Relaxed structures from a DFT study of B on Ge's site at the 90° Shockley partial in Ge (Fd-3m)

They can include metastable forms and reference structures, such as a clean host or a free molecule. Learned potentials proposed many of the starting structures, and made any amorphous part.

The defect in the dipole's cell (BGe575, charge -1), relaxed in r2SCAN:
576
Lattice="19.6782 -19.7375 0.0104 21.9969 19.7375 -0.0297 0 0 16.0607" pbc="T T T"
Ge 20.499 -16.855 0.015
Ge 22.782 -16.015 0.014
Ge 15.73 -13.571 0.011
Ge 22.696 -13.555 0.009
Ge 18.048 -12.739 0.013
Ge 24.976 -12.683 0.007
Ge 11.006 -10.302 0.014
Ge 18.02 -10.271 0.009
Ge 24.958 -10.237 0.003
Ge 20.342 -9.449 0.007
Ge 20.377 -6.986 0.007
Ge 27.297 -6.961 -0.005
Ge 15.732 -6.16 0.002
Ge 22.702 -6.16 0.004
Ge 8.611 -6.146 0.008
Ge 29.607 -6.133 0.019
Ge 36.309 -3.79 -0.008
Ge 15.836 -3.689 0.002
Ge 22.812 -3.699 0.004
Ge 29.702 -3.671 0.03
Ge 3.824 -2.878 0.021
Ge 18.21 -2.878 0.001
Ge 25.144 -2.874 -0.004
Ge 18.527 -0.425 0.008
Ge 1.115 0.414 0.032
Ge 35.523 2.808 0.003
Ge 7.67 2.919 -0.005
Ge 21.156 2.871 0
Ge 14.357 3.021 0.016
Ge 30.632 3.577 0.05
Ge 23.504 3.7 -0.002
Ge 37.82 3.701 -0.005
Ge 16.661 3.767 0.002
Ge 30.648 6.077 0.015
Ge 16.72 6.204 0.006
Ge 23.611 6.162 -0.003
Ge 32.994 6.929 -0.013
Ge 19.026 7.008 -0.002
Ge 25.953 6.971 -0.001
Ge 25.982 9.441 -0.004
Ge 12.158 9.461 -0.013
Ge 19.045 9.456 0.002
Ge 14.457 10.261 0.024
Ge 21.35 10.281 -0.008
Ge 28.317 10.254 0.009
Ge 21.311 12.739 -0.009
Ge 28.289 12.734 -0.005
Ge 16.716 13.514 -0.011
Ge 23.617 13.563 -0.011
Ge 23.517 16.024 -0.012
Ge 18.883 16.83 -0.01
Ge 3.485 -0.414 0.082
Ge 7.946 0.45 0.072
Ge 14.43 12.692 0.06
Ge 31.982 -2.716 0.219
Ge 13.926 0.643 0.274
B 32.506 -0.688 0.69
Ge 11.604 0.65 1.304
Ge 34.535 -0.644 1.595
Ge 11.042 3.003 1.841
Ge 12.198 -6.084 1.942
Ge 12.234 -3.578 1.874
Ge 28.896 -0.456 1.93
Ge 24.351 0.406 1.934
Ge 8.714 7.072 1.937
Ge 17.039 -16.859 2.021
Ge 19.333 -16.017 2.024
Ge 19.231 -13.559 2.017
Ge 26.123 -13.524 1.999
Ge 14.5 -12.799 2.016
Ge 21.534 -12.731 2.015
Ge 14.501 -10.302 2.009
Ge 21.504 -10.273 2.01
Ge 28.377 -10.243 1.982
Ge 16.839 -9.465 2.019
Ge 30.689 -9.487 2.001
Ge 9.838 -9.441 2.024
Ge 23.808 -9.435 2.012
Ge 30.682 -7.069 2.005
Ge 16.877 -6.984 2.021
Ge 23.841 -6.983 2.009
Ge 9.843 -6.93 2.011
Ge 19.223 -6.169 2.017
Ge 26.152 -6.162 2.002
Ge 5.03 -3.69 2.034
Ge 19.333 -3.701 2.02
Ge 26.254 -3.711 2.002
Ge 35.189 -2.982 2.001
Ge 21.683 -2.873 2.009
Ge 28.565 -2.906 2.031
Ge 7.352 -2.827 2.043
Ge 14.68 -2.816 1.987
Ge 21.977 -0.418 1.989
Ge 17.496 0.425 2.039
Ge 39.352 0.414 1.991
Ge 4.26 2.887 2.015
Ge 17.72 2.882 2.015
Ge 24.664 2.859 1.992
Ge 34.165 3.529 1.988
Ge 27.06 3.641 1.986
Ge 20.043 3.705 2.01
Ge 6.505 3.77 1.98
Ge 13.271 3.901 1.997
Ge 34.158 6.046 1.987
Ge 27.13 6.123 1.994
Ge 20.146 6.163 2.006
Ge 13.298 6.306 2.011
Ge 29.494 6.911 2.037
Ge 15.608 7.039 2.015
Ge 22.467 6.993 2.004
Ge 29.508 9.418 2.015
Ge 15.608 9.467 2.027
Ge 22.498 9.456 2.004
Ge 17.902 10.284 2.01
Ge 24.821 10.277 2.002
Ge 17.86 12.728 2.008
Ge 24.793 12.745 2
Ge 20.148 13.555 2.001
Ge 27.114 13.578 2.003
Ge 20.045 16.006 1.994
Ge 22.323 16.846 1.993
Ge 22.003 19.308 2.004
Ge 32.961 -6.261 2.092
Ge 32.939 -3.841 2.147
Ge 15.18 -0.384 2.085
Ge 4.661 0.434 2.088
Ge 31.737 2.678 2.082
Ge 7.078 -0.355 2.196
Ge 31.29 0.204 2.163
Ge 11.74 -0.356 3.609
Ge 35.653 0.309 3.728
Ge 11.13 -2.765 3.91
Ge 38.11 -0.438 3.912
Ge 27.721 0.374 3.901
Ge 9.884 3.857 3.862
Ge 9.871 6.281 3.921
Ge 20.507 -16.851 4.031
Ge 22.786 -16.01 4.032
Ge 15.719 -13.595 4.018
Ge 22.688 -13.558 4.023
Ge 18.04 -12.756 4.022
Ge 24.975 -12.726 4.017
Ge 11.005 -10.312 4.026
Ge 18.02 -10.287 4.02
Ge 24.94 -10.281 4.015
Ge 20.343 -9.46 4.019
Ge 27.232 -9.461 3.998
Ge 13.333 -9.433 4.008
Ge 20.382 -6.997 4.018
Ge 27.24 -7.034 4.009
Ge 13.351 -6.926 3.985
Ge 29.549 -6.301 4.012
Ge 22.703 -6.163 4.015
Ge 8.681 -6.058 4.03
Ge 15.714 -6.131 4.026
Ge 29.583 -3.897 4.02
Ge 22.816 -3.704 4.01
Ge 36.316 -3.75 4.029
Ge 15.792 -3.648 4.034
Ge 8.668 -3.535 4.023
Ge 3.795 -2.889 4.032
Ge 18.189 -2.862 4.029
Ge 25.141 -2.879 4.002
Ge 3.467 -0.424 4.038
Ge 25.394 -0.424 3.966
Ge 1.139 0.423 4.011
Ge 20.885 0.416 4.033
Ge 28.179 2.804 4.026
Ge 35.468 2.793 3.964
Ge 14.293 2.91 3.982
Ge 21.17 2.872 4.014
Ge 7.618 3.018 4.015
Ge 16.606 3.714 4.018
Ge 23.521 3.696 4.001
Ge 37.789 3.669 3.985
Ge 16.697 6.168 4.021
Ge 23.624 6.164 4.005
Ge 32.997 6.913 4.005
Ge 19.008 6.985 4.013
Ge 25.971 6.975 4
Ge 12.158 7.078 4.014
Ge 19.034 9.437 4.012
Ge 12.151 9.498 4.021
Ge 26.002 9.456 4.004
Ge 14.462 10.26 4.039
Ge 21.338 10.27 4.012
Ge 28.342 10.289 4.013
Ge 21.302 12.728 4.009
Ge 28.337 12.787 4.005
Ge 16.709 13.542 4.018
Ge 23.605 13.552 4.006
Ge 23.497 16.01 4
Ge 18.888 16.855 3.993
Ge 18.509 -0.408 4.086
Ge 14.036 0.447 4.064
Ge 30.632 3.518 4.117
Ge 30.654 6.037 4.065
Ge 14.44 12.684 4.069
Ge 31.818 -3.015 4.186
Ge 8.044 0.628 4.301
Ge 31.293 -0.64 4.601
Ge 10.356 0.641 5.343
Ge 28.98 -0.636 5.713
Ge 34.89 -0.444 5.926
Ge 39.312 0.403 5.923
Ge 10.919 2.983 5.871
Ge 17.004 -16.868 6.027
Ge 19.308 -16.032 6.034
Ge 19.219 -13.571 6.033
Ge 26.121 -13.509 6.039
Ge 14.548 -12.748 6.025
Ge 21.524 -12.743 6.032
Ge 14.526 -10.268 6.013
Ge 21.493 -10.284 6.03
Ge 28.385 -10.255 6.001
Ge 9.838 -9.451 6.035
Ge 23.797 -9.454 6.022
Ge 30.684 -9.456 6.039
Ge 16.859 -9.449 6.025
Ge 16.894 -6.978 6.022
Ge 23.824 -7.005 6.024
Ge 30.68 -7.035 6.046
Ge 9.843 -6.943 6.033
Ge 19.237 -6.166 6.024
Ge 26.13 -6.196 6.016
Ge 12.192 -6.093 6.009
Ge 26.202 -3.758 6.016
Ge 5.012 -3.713 6.029
Ge 19.352 -3.703 6.022
Ge 12.221 -3.588 5.985
Ge 28.507 -3.008 6
Ge 21.702 -2.872 6.02
Ge 35.166 -2.912 6.029
Ge 7.314 -2.824 6.02
Ge 22.012 -0.42 6.028
Ge 24.357 0.418 6.002
Ge 4.265 2.9 6.029
Ge 17.707 2.877 6.029
Ge 24.649 2.872 6.017
Ge 34.308 3.649 6.014
Ge 13.23 3.747 5.998
Ge 20.04 3.698 6.018
Ge 27.024 3.675 6.014
Ge 6.515 3.793 6.043
Ge 27.117 6.145 6.017
Ge 34.227 6.128 6.009
Ge 13.265 6.193 6.006
Ge 20.143 6.16 6.02
Ge 29.477 6.937 6.041
Ge 8.73 7.049 5.957
Ge 15.571 6.998 6.028
Ge 22.469 6.982 6.015
Ge 15.589 9.44 6.044
Ge 22.498 9.446 6.016
Ge 29.502 9.432 6.023
Ge 17.891 10.256 6.017
Ge 24.821 10.263 6.014
Ge 17.859 12.7 6.01
Ge 24.787 12.731 6.01
Ge 20.141 13.56 6.012
Ge 27.106 13.557 6.012
Ge 20.045 16.019 6.006
Ge 22.328 16.852 6.006
Ge 22.011 19.318 5.973
Ge 32.979 -6.263 6.094
Ge 14.635 -2.814 6.067
Ge 6.797 -0.385 6.13
Ge 4.492 0.431 6.07
Ge 17.326 0.431 6.095
Ge 31.988 2.776 6.133
Ge 32.954 -3.844 6.155
Ge 14.898 -0.345 6.203
Ge 32.602 0.361 6.407
Ge 10.225 -0.389 7.622
Ge 27.999 0.334 7.839
Ge 10.849 -2.803 7.916
Ge 36.032 0.382 7.909
Ge 9.886 3.844 7.912
Ge 20.493 -16.857 8.044
Ge 22.776 -16.019 8.043
Ge 15.731 -13.567 8.041
Ge 22.691 -13.56 8.04
Ge 18.05 -12.738 8.043
Ge 24.97 -12.692 8.037
Ge 11.008 -10.304 8.045
Ge 18.022 -10.27 8.039
Ge 24.947 -10.249 8.034
Ge 13.344 -9.458 8.023
Ge 20.344 -9.448 8.038
Ge 27.249 -9.43 8.009
Ge 13.378 -6.968 8
Ge 20.38 -6.985 8.038
Ge 27.272 -6.989 8.026
Ge 15.734 -6.159 8.032
Ge 22.706 -6.16 8.033
Ge 29.578 -6.186 8.05
Ge 8.611 -6.148 8.039
Ge 36.316 -3.792 8.011
Ge 8.525 -3.67 8.028
Ge 15.839 -3.689 8.032
Ge 22.819 -3.698 8.033
Ge 18.214 -2.878 8.03
Ge 25.154 -2.874 8.023
Ge 18.533 -0.425 8.036
Ge 25.557 -0.432 7.953
Ge 38.332 -0.434 7.984
Ge 20.872 0.417 8.012
Ge 28.222 2.804 7.985
Ge 35.518 2.818 8.029
Ge 7.67 2.919 8.026
Ge 21.16 2.87 8.028
Ge 14.357 3.023 8.046
Ge 23.51 3.698 8.026
Ge 37.819 3.704 8.024
Ge 16.66 3.771 8.033
Ge 30.655 6.074 8.044
Ge 16.717 6.21 8.038
Ge 23.614 6.16 8.027
Ge 9.863 6.266 7.966
Ge 33.001 6.926 8.017
Ge 12.162 7.042 8.01
Ge 19.025 7.011 8.027
Ge 25.958 6.967 8.028
Ge 25.984 9.437 8.026
Ge 12.157 9.463 8.019
Ge 19.042 9.46 8.03
Ge 28.321 10.245 8.037
Ge 21.348 10.284 8.022
Ge 21.308 12.742 8.02
Ge 28.291 12.728 8.025
Ge 16.717 13.511 8.016
Ge 23.614 13.565 8.018
Ge 23.514 16.026 8.016
Ge 18.888 16.836 8.016
Ge 29.614 -3.741 8.057
Ge 3.821 -2.878 8.05
Ge 3.477 -0.414 8.111
Ge 1.103 0.412 8.059
Ge 7.945 0.45 8.103
Ge 30.632 3.571 8.072
Ge 14.457 10.261 8.058
Ge 14.43 12.693 8.095
Ge 31.923 -2.987 8.199
Ge 13.926 0.644 8.304
Ge 32.474 -0.643 8.709
Ge 11.605 0.651 9.334
Ge 34.786 -0.63 9.74
Ge 12.234 -3.578 9.904
Ge 11.042 3.004 9.872
Ge 19.23 -13.559 10.049
Ge 26.122 -13.525 10.029
Ge 14.502 -12.799 10.049
Ge 21.533 -12.731 10.045
Ge 14.501 -10.301 10.04
Ge 21.503 -10.273 10.042
Ge 28.377 -10.243 10.014
Ge 16.84 -9.464 10.05
Ge 30.69 -9.485 10.035
Ge 23.807 -9.436 10.043
Ge 30.683 -7.066 10.045
Ge 23.84 -6.984 10.042
Ge 9.843 -6.932 10.042
Ge 19.224 -6.169 10.047
Ge 26.15 -6.164 10.036
Ge 12.198 -6.085 9.973
Ge 19.336 -3.7 10.05
Ge 26.249 -3.71 10.038
Ge 35.218 -3.017 10.042
Ge 21.687 -2.874 10.038
Ge 14.681 -2.816 10.016
Ge 21.982 -0.419 10.015
Ge 28.841 -0.448 10.001
Ge 24.358 0.404 9.959
Ge 39.344 0.416 10.026
Ge 4.258 2.887 10.044
Ge 17.721 2.883 10.043
Ge 24.668 2.858 10.021
Ge 34.17 3.525 10.032
Ge 27.064 3.637 10.019
Ge 20.045 3.706 10.037
Ge 6.503 3.77 10.011
Ge 13.271 3.902 10.028
Ge 34.158 6.046 10.023
Ge 27.133 6.119 10.025
Ge 20.146 6.164 10.035
Ge 13.297 6.308 10.043
Ge 15.606 7.045 10.049
Ge 22.468 6.993 10.032
Ge 8.714 7.072 9.968
Ge 29.511 9.41 10.047
Ge 22.498 9.456 10.033
Ge 17.901 10.285 10.04
Ge 24.821 10.277 10.03
Ge 17.86 12.727 10.039
Ge 24.792 12.745 10.029
Ge 20.147 13.558 10.031
Ge 27.114 13.576 10.031
Ge 20.044 16.009 10.024
Ge 22.323 16.848 10.023
Ge 21.997 19.309 10.037
Ge 17.035 -16.855 10.054
Ge 19.33 -16.017 10.055
Ge 9.839 -9.445 10.056
Ge 16.878 -6.983 10.052
Ge 32.97 -6.269 10.143
Ge 5.028 -3.691 10.063
Ge 28.563 -2.908 10.08
Ge 7.35 -2.827 10.073
Ge 15.182 -0.384 10.113
Ge 4.654 0.433 10.118
Ge 17.498 0.425 10.065
Ge 29.5 6.899 10.074
Ge 15.606 9.474 10.065
Ge 32.95 -3.845 10.218
Ge 7.073 -0.356 10.227
Ge 31.717 2.751 10.156
Ge 31.139 0.34 10.501
Ge 11.741 -0.356 11.638
Ge 11.13 -2.765 11.939
Ge 35.708 0.342 11.871
Ge 9.884 3.858 11.892
Ge 24.976 -12.725 12.047
Ge 24.941 -10.28 12.046
Ge 27.234 -9.458 12.03
Ge 13.332 -9.434 12.039
Ge 20.38 -6.997 12.049
Ge 27.241 -7.031 12.043
Ge 13.351 -6.927 12.016
Ge 22.701 -6.164 12.048
Ge 22.812 -3.707 12.044
Ge 25.136 -2.883 12.041
Ge 25.359 -0.426 12.011
Ge 38.137 -0.438 11.976
Ge 1.131 0.422 12.046
Ge 27.671 0.381 11.963
Ge 35.473 2.815 12.018
Ge 14.294 2.91 12.011
Ge 21.17 2.871 12.042
Ge 7.618 3.019 12.045
Ge 16.607 3.713 12.047
Ge 23.521 3.696 12.03
Ge 37.796 3.677 12.023
Ge 23.624 6.164 12.034
Ge 9.872 6.283 11.953
Ge 32.995 6.911 12.044
Ge 19.009 6.985 12.042
Ge 25.97 6.975 12.03
Ge 12.159 7.08 12.047
Ge 19.035 9.437 12.042
Ge 26.002 9.456 12.032
Ge 21.339 10.271 12.041
Ge 28.342 10.288 12.042
Ge 21.301 12.729 12.039
Ge 28.336 12.787 12.034
Ge 23.605 13.553 12.035
Ge 23.495 16.011 12.031
Ge 18.894 16.851 12.031
Ge 20.506 -16.851 12.062
Ge 22.785 -16.01 12.062
Ge 15.721 -13.591 12.052
Ge 22.689 -13.558 12.054
Ge 18.042 -12.754 12.054
Ge 11.005 -10.314 12.059
Ge 18.02 -10.286 12.052
Ge 20.343 -9.46 12.05
Ge 29.55 -6.294 12.051
Ge 8.681 -6.058 12.06
Ge 15.714 -6.132 12.056
Ge 29.583 -3.888 12.07
Ge 36.33 -3.769 12.078
Ge 15.791 -3.648 12.063
Ge 8.667 -3.535 12.053
Ge 3.793 -2.889 12.062
Ge 18.188 -2.862 12.058
Ge 3.462 -0.424 12.07
Ge 18.507 -0.409 12.113
Ge 14.037 0.447 12.092
Ge 20.883 0.416 12.059
Ge 28.175 2.808 12.068
Ge 30.65 6.046 12.123
Ge 16.698 6.168 12.051
Ge 12.152 9.5 12.056
Ge 14.461 10.268 12.083
Ge 14.438 12.695 12.129
Ge 16.715 13.528 12.057
Ge 30.631 3.529 12.218
Ge 31.808 -2.986 12.25
Ge 8.044 0.629 12.33
Ge 31.273 -0.634 12.851
Ge 10.357 0.641 13.371
Ge 28.916 -0.637 13.779
Ge 10.919 2.983 13.9
Ge 14.521 -10.274 14.044
Ge 28.389 -10.248 14.033
Ge 12.191 -6.092 14.039
Ge 12.221 -3.588 14.014
Ge 7.314 -2.823 14.049
Ge 34.845 -0.459 14.006
Ge 24.328 0.421 14.042
Ge 39.315 0.401 13.987
Ge 13.231 3.745 14.028
Ge 20.04 3.697 14.047
Ge 34.216 6.112 14.046
Ge 13.266 6.191 14.037
Ge 20.143 6.16 14.049
Ge 22.469 6.982 14.044
Ge 8.732 7.055 13.988
Ge 22.498 9.445 14.045
Ge 24.821 10.263 14.043
Ge 24.787 12.731 14.039
Ge 20.144 13.557 14.045
Ge 27.106 13.558 14.041
Ge 20.048 16.016 14.044
Ge 22.33 16.851 14.041
Ge 22.013 19.318 14.018
Ge 17.009 -16.869 14.065
Ge 19.312 -16.032 14.067
Ge 19.22 -13.57 14.065
Ge 26.123 -13.506 14.07
Ge 14.539 -12.757 14.059
Ge 21.525 -12.742 14.063
Ge 21.493 -10.284 14.061
Ge 16.855 -9.453 14.056
Ge 23.797 -9.454 14.053
Ge 9.836 -9.448 14.066
Ge 30.687 -9.447 14.072
Ge 16.89 -6.981 14.052
Ge 23.823 -7.006 14.057
Ge 30.687 -7.024 14.084
Ge 9.842 -6.941 14.063
Ge 19.233 -6.168 14.054
Ge 26.128 -6.197 14.051
Ge 32.972 -6.213 14.146
Ge 26.198 -3.763 14.055
Ge 5.012 -3.712 14.058
Ge 19.346 -3.705 14.053
Ge 28.501 -3.013 14.056
Ge 21.695 -2.873 14.052
Ge 35.174 -2.916 14.063
Ge 14.635 -2.814 14.097
Ge 21.992 -0.421 14.062
Ge 4.493 0.432 14.099
Ge 17.326 0.43 14.124
Ge 4.267 2.901 14.059
Ge 17.707 2.875 14.058
Ge 24.641 2.874 14.05
Ge 34.287 3.628 14.066
Ge 27.016 3.679 14.053
Ge 6.517 3.796 14.073
Ge 27.112 6.149 14.051
Ge 15.573 6.994 14.059
Ge 29.468 6.953 14.084
Ge 15.591 9.434 14.078
Ge 29.497 9.443 14.058
Ge 17.894 10.251 14.051
Ge 17.864 12.694 14.05
Ge 32.937 -3.78 14.249
Ge 6.798 -0.384 14.159
Ge 14.897 -0.346 14.232
Ge 31.992 2.681 14.23
Ge 32.581 0.24 14.767
Ge 10.226 -0.389 15.651
Ge 10.85 -2.802 15.946
Ge 27.956 0.334 15.884
Ge 9.887 3.844 15.942
Ge 27.261 -9.408 16.04
Ge 13.377 -6.968 16.03
Ge 25.531 -0.43 15.987
Ge 38.304 -0.443 16.036
Ge 20.863 0.418 16.049
Ge 35.994 0.364 15.972
Ge 28.218 2.805 16.018
Ge 9.864 6.266 15.996
Ge 12.163 7.041 16.039
Ge 13.342 -9.458 16.054
Ge 8.526 -3.668 16.058
